Relaxed surfaces of Ir2SnTe (P-6m2)

Miller indices refer to the conventional cell with roughly a = 4.0 Å, c = 5.5 Å. A slab's termination, or an adsorbate's site, needn't be the most stable one. Unless it was free, the lattice is the bulk crystal's, which may come from another functional.

A (10-10) slab (8 Ir, 4 Sn and 4 Te atoms), relaxed in r2SCAN with the first 6 atoms held:
16
Lattice="4.0477 0 0 0 5.5664 0 0 0 27.1731" pbc="T T F"
Ir 0 1.396 11.834
Ir 0 4.17 11.834
Sn 2.024 0 13.002
Te 0 2.783 14.171
Ir 2.024 1.396 15.339
Ir 2.024 4.17 15.339
Te 0 2.783 7.28
Ir 2.024 1.387 8.46
Ir 2.024 4.179 8.46
Sn 0 0 9.485
Te 2.024 2.783 10.661
Sn 0 0 16.503
Te 2.024 2.783 17.689
Ir 0 1.413 18.773
Ir 0 4.154 18.773
Sn 2.024 0 19.754

A (10-11) slab (20 Ir, 10 Sn and 10 Te atoms), relaxed in r2SCAN with the first 18 atoms held:
40
Lattice="6.8825 0 0 -2.3805 7.7374 0 0 0 29.1511" pbc="T T F"
Ir 3.25 3.117 11.614
Ir 2.06 6.986 11.614
Sn 2.121 0.653 11.859
Sn 0.931 4.521 11.859
Ir 5.494 3.808 13.092
Ir 4.304 7.677 13.092
Te 3.182 3.096 14.331
Te 1.992 6.965 14.331
Ir 2.06 0.634 14.58
Ir 0.87 4.503 14.58
Sn -0.259 2.038 14.825
Sn -1.449 5.906 14.825
Ir 4.304 1.324 16.059
Ir 3.114 5.193 16.059
Te 1.992 0.613 17.297
Te 0.802 4.482 17.297
Ir -0.32 2.019 17.546
Ir -1.511 5.888 17.546
Te -0.291 3.983 7.929
Te 0.806 0.345 8.026
Ir 4.651 5.609 8.665
Sn 2.354 6.789 8.693
Ir 5.496 1.654 8.846
Sn 3.339 3.353 8.802
Ir 2.91 0.804 9.44
Ir 0.192 5.84 9.752
Ir 0.971 2.803 9.876
Te 4.379 5.571 11.308
Te 5.719 1.768 11.409
Sn 4.234 3.421 17.843
Sn 3.091 7.299 17.792
Ir 0.754 6.576 18.895
Ir 1.898 2.71 18.962
Ir -0.45 4.126 19.659
Ir 2.982 7.273 20.396
Ir 4.014 3.353 20.546
Sn 3.044 0.892 20.608
Sn 1.87 4.865 20.76
Te 6.26 1.912 21.14
Te 5.053 5.802 21.199

A (11-20) slab (14 Ir, 7 Sn and 7 Te atoms), relaxed in r2SCAN:
28
Lattice="5.5664 0 0 0 7.0108 0 0 0 26.463" pbc="T T F"
Te 2.783 2.209 6.996
Sn 0 4.839 7.314
Ir 1.344 0.103 7.419
Ir 4.222 0.103 7.419
Ir 1.427 3.474 9.084
Ir 4.14 3.474 9.084
Te 2.783 5.859 9.146
Sn 0 1.222 9.334
Sn 0 4.617 11.141
Te 2.783 2.329 11.201
Ir 1.404 6.96 11.252
Ir 4.163 6.96 11.252
Sn 0 1.132 13.232
Ir 1.373 3.474 13.232
Ir 4.193 3.474 13.232
Te 2.783 5.775 13.232
Ir 1.404 6.96 15.211
Ir 4.163 6.96 15.211
Te 2.783 2.329 15.262
Sn 0 4.617 15.322
Sn 0 1.222 17.129
Te 2.783 5.859 17.317
Ir 1.427 3.474 17.379
Ir 4.14 3.474 17.379
Ir 1.344 0.103 19.044
Ir 4.222 0.103 19.044
Sn 0 4.839 19.149
Te 2.783 2.209 19.467

A (20-21) slab (28 Ir, 14 Sn and 14 Te atoms), relaxed in r2SCAN with the first 18 atoms held:
56
Lattice="8.0953 0 0 2.0238 11.6716 0 0 0 26.0224" pbc="T T F"
Ir 2.024 5.588 11.342
Ir 6.072 5.588 11.342
Sn 4.048 3.906 12.037
Sn 8.095 3.906 12.037
Ir 2.024 8.234 12.175
Ir 6.072 8.234 12.175
Te 2.024 0.9 12.316
Te 6.072 0.9 12.316
Ir 2.024 10.898 13.014
Ir 6.072 10.898 13.014
Sn 4.048 9.215 13.709
Sn 8.095 9.215 13.709
Ir 4.048 1.872 13.847
Ir 8.095 1.872 13.847
Te 2.024 6.209 13.988
Te 6.072 6.209 13.988
Ir 4.048 4.535 14.686
Ir 8.095 4.535 14.686
Te 1.936 8.346 7.371
Te 6.157 8.383 7.394
Ir 4.054 6.803 8.053
Ir 8.095 6.581 8.3
Sn 2.237 5.065 8.524
Sn 5.863 5.054 8.533
Te 4.066 1.584 8.601
Te 8.093 1.605 8.735
Ir 4.081 9.361 8.944
Ir 8.105 9.336 8.974
Ir 8.105 4.053 9.505
Ir 2.009 0.308 9.721
Ir 6.098 0.274 9.742
Ir 2.509 3.002 10.136
Ir 5.61 2.99 10.157
Sn 2.053 10.287 10.391
Sn 6.07 10.274 10.394
Te 4.052 7.295 10.607
Te 8.094 7.379 10.708
Sn 2.028 2.848 15.329
Sn 6.068 2.874 15.306
Ir 4.073 7.146 15.621
Ir 8.046 7.164 15.618
Te 0.002 0.006 15.745
Te 6.067 11.569 15.65
Ir 3.969 9.953 16.211
Ir 8.166 9.962 16.212
Sn 2.021 8.294 16.808
Ir 2.118 0.876 17.118
Ir 5.979 0.911 17.082
Sn 6.066 8.698 17.108
Te 3.933 4.976 17.377
Te 8.217 5.009 17.367
Ir 6.065 6.231 17.417
Ir 6.1 3.484 17.846
Ir 2.004 3.375 17.936
Sn 8.058 1.707 18.674
Sn 4.084 1.814 18.782
